Relaxed crystal structures

NaLi2Ni(CO3)(PO4) (P21), relaxed in r2SCAN+U:
{"group": "P2_1", "cell": {"a": 4.985, "b": 6.482, "c": 8.37, "beta": 95.05}, "sites": [["Na", "2a", 0.23, 0, 0.267], ["Li", "2a", 0.237, 0.5248, 0.2764], ["Li", "2a", 0.2897, 0.2501, 0.8977], ["Ni", "2a", 0.2898, 0.7695, 0.6651], ["C", "2a", 0.1854, 0.7586, 0.9533], ["P", "2a", 0.2275, 0.2649, 0.5888], ["O", "2a", 0.0094, 0.7827, 0.8316], ["O", "2a", 0.0817, 0.7414, 0.4431], ["O", "2a", 0.1084, 0.7338, 0.0937], ["O", "2a", 0.2945, 0.4533, 0.6984], ["O", "2a", 0.3429, 0.0822, 0.6923], ["O", "2a", 0.3494, 0.28, 0.4282], ["O", "2a", 0.4353, 0.7597, 0.9257]]}

LiNiO2 (Cc), relaxed in r2SCAN+U:
{"group": "Cc", "cell": {"a": 2.923, "b": 4.826, "c": 9.679, "beta": 96.65}, "sites": [["Li", "4a", 0, 0.6543, 0.237], ["Ni", "4a", -0.0833, 0.3159, -0.0041], ["O", "4a", 0.4169, 0.495, 0.1081], ["O", "4a", 0.4206, 0.1384, 0.8856]]}

Ni2P2O7 (Fdd2), relaxed in r2SCAN+U:
{"group": "Fdd2", "cell": {"a": 20.58, "b": 7.272, "c": 6.288}, "sites": [["Ni", "16b", 0.1763, 0.3184, 0.592], ["P", "16b", 0.1967, 0.3925, 0.0844], ["O", "16b", 0.2313, 0.5764, 0.1173], ["O", "16b", 0.1535, 0.4038, 0.8858], ["O", "16b", 0.1632, 0.3143, 0.2783], ["O", "8a", 0.25, 0.25, 0.0094]]}

Na6NiO4 (Cmc21), relaxed in r2SCAN+U:
{"group": "Cmc2_1", "cell": {"a": 7.517, "b": 13.094, "c": 5.8}, "sites": [["Ni", "4a", 0, 0.3313, 0.25], ["O", "4a", 0, 0.3346, 0.5898], ["O", "4a", 0, 0.186, 0.141], ["O", "8b", 0.2144, 0.4069, 0.1422], ["Na", "4a", 0, 0.1394, 0.5328], ["Na", "8b", 0.284, 0.4287, 0.53], ["Na", "4a", 0, 0.533, 0.3608], ["Na", "8b", 0.3051, 0.2306, 0.3609]]}

Ni2O(PO4) (I41/amd), relaxed in r2SCAN+U:
{"group": "I4_1/amd", "origin": 2, "cell": {"a": 5.306, "c": 11.86}, "sites": [["Ni", "8c", 0, 0, 0], ["P", "4b", 0, 0.25, 0.375], ["O", "4a", 0, 0.75, 0.125], ["O", "16h", 0, 0.0061, 0.3057]]}

LiNi2O(PO4) (Cc), relaxed in r2SCAN+U:
{"group": "Cc", "cell": {"a": 7.647, "b": 7.593, "c": 7.399, "beta": 120.93}, "sites": [["Li", "4a", 0.812, 0.3042, 0.854], ["Ni", "4a", -0.0372, -0.0063, 0.0273], ["Ni", "4a", 0.206, 0.2506, -0.0022], ["P", "4a", -0.0364, 0.3768, 0.2801], ["O", "4a", -0.0482, 0.8667, 0.2741], ["O", "4a", 0.0138, 0.2582, 0.1406], ["O", "4a", 0.2782, 0.9984, 0.1475], ["O", "4a", 0.9124, 0.7451, 0.9093], ["O", "4a", 0.6508, 0.0091, 0.9126]]}

Ni2O3 (R-3c), relaxed in r2SCAN+U:
{"group": "R-3c", "cell": {"a": 4.882, "c": 13.25}, "sites": [["Ni", "12c", 0, 0, 0.1522], ["O", "18e", 0.3043, 0, 0.25]]}

NaNiO2 (Pna21), relaxed in r2SCAN+U:
{"group": "Pna2_1", "cell": {"a": 5.509, "b": 7.171, "c": 5.259}, "sites": [["Na", "4a", 0.4301, 0.1224, 0.489], ["Ni", "4a", 0.0644, 0.1275, 0.0069], ["O", "4a", 0.0375, 0.0871, 0.3513], ["O", "4a", 0.3873, 0.1633, 0.928]]}

NaNiPO4 (Fdd2), relaxed in r2SCAN+U:
{"group": "Fdd2", "cell": {"a": 5.566, "b": 11.647, "c": 9.348}, "sites": [["Na", "8a", 0, 0, 0.68], ["Ni", "8a", 0, 0, 0.323], ["P", "8a", 0, 0, 0.0086], ["O", "16b", 0.1226, 0.9142, 0.1122], ["O", "16b", 0.1904, 0.0581, 0.9143]]}

NaNiPO4 (Cc), relaxed in r2SCAN+U:
{"group": "Cc", "cell": {"a": 5.561, "b": 11.642, "c": 5.441, "beta": 119.58}, "sites": [["Na", "4a", 0.6804, 0.1369, 0.3428], ["Ni", "4a", 0.3324, 0.1061, 0.6415], ["P", "4a", -0.007, 0.1297, -0.0074], ["O", "4a", 0.2333, 0.0565, 0.2312], ["O", "4a", 0.9435, 0.2289, 0.1435], ["O", "4a", 0.0909, 0.1716, 0.7877], ["O", "4a", 0.7312, 0.0562, 0.8297]]}

LiNiPO4 (Cc), relaxed in r2SCAN+U:
{"group": "Cc", "cell": {"a": 5.594, "b": 10.938, "c": 5.38, "beta": 120.28}, "sites": [["Li", "4a", 0.6804, 0.1494, 0.3428], ["Ni", "4a", 0.2931, 0.1044, 0.6259], ["P", "4a", 0.93, 0.1256, 0.9616], ["O", "4a", 0.1895, 0.0583, 0.2065], ["O", "4a", 0.858, 0.2203, 0.1218], ["O", "4a", 0.0057, 0.1831, 0.7487], ["O", "4a", 0.6853, 0.0377, 0.7968]]}

NiCO3 (P6322), relaxed in HSE06:
{"group": "P6_322", "cell": {"a": 4.536, "c": 5.21}, "sites": [["Ni", "2c", "1/3", "2/3", 0.25], ["C", "2a", 0, 0, 0], ["O", "6g", 0.7177, 0, 0]]}

LiNi2O(PO4) (I41md), relaxed in r2SCAN+U:
{"group": "I4_1md", "cell": {"a": 5.41, "c": 12.518}, "sites": [["Li", "4a", 0, 0, 0.184], ["Ni", "8b", 0, 0.2563, 0.0036], ["P", "4a", 0, 0, 0.3885], ["O", "4a", 0, 0, 0.8841], ["O", "8b", 0, 0.2344, 0.3166], ["O", "8b", 0, 0.2648, 0.7041]]}

NaNiPO4 (Fdd2), relaxed in HSE06:
{"group": "Fdd2", "cell": {"a": 5.559, "b": 11.658, "c": 9.407}, "sites": [["Na", "8a", 0, 0, 0.68], ["Ni", "8a", 0, 0, 0.323], ["P", "8a", 0, 0, 0.0075], ["O", "16b", 0.1219, 0.914, 0.1099], ["O", "16b", 0.191, 0.0575, 0.9139]]}
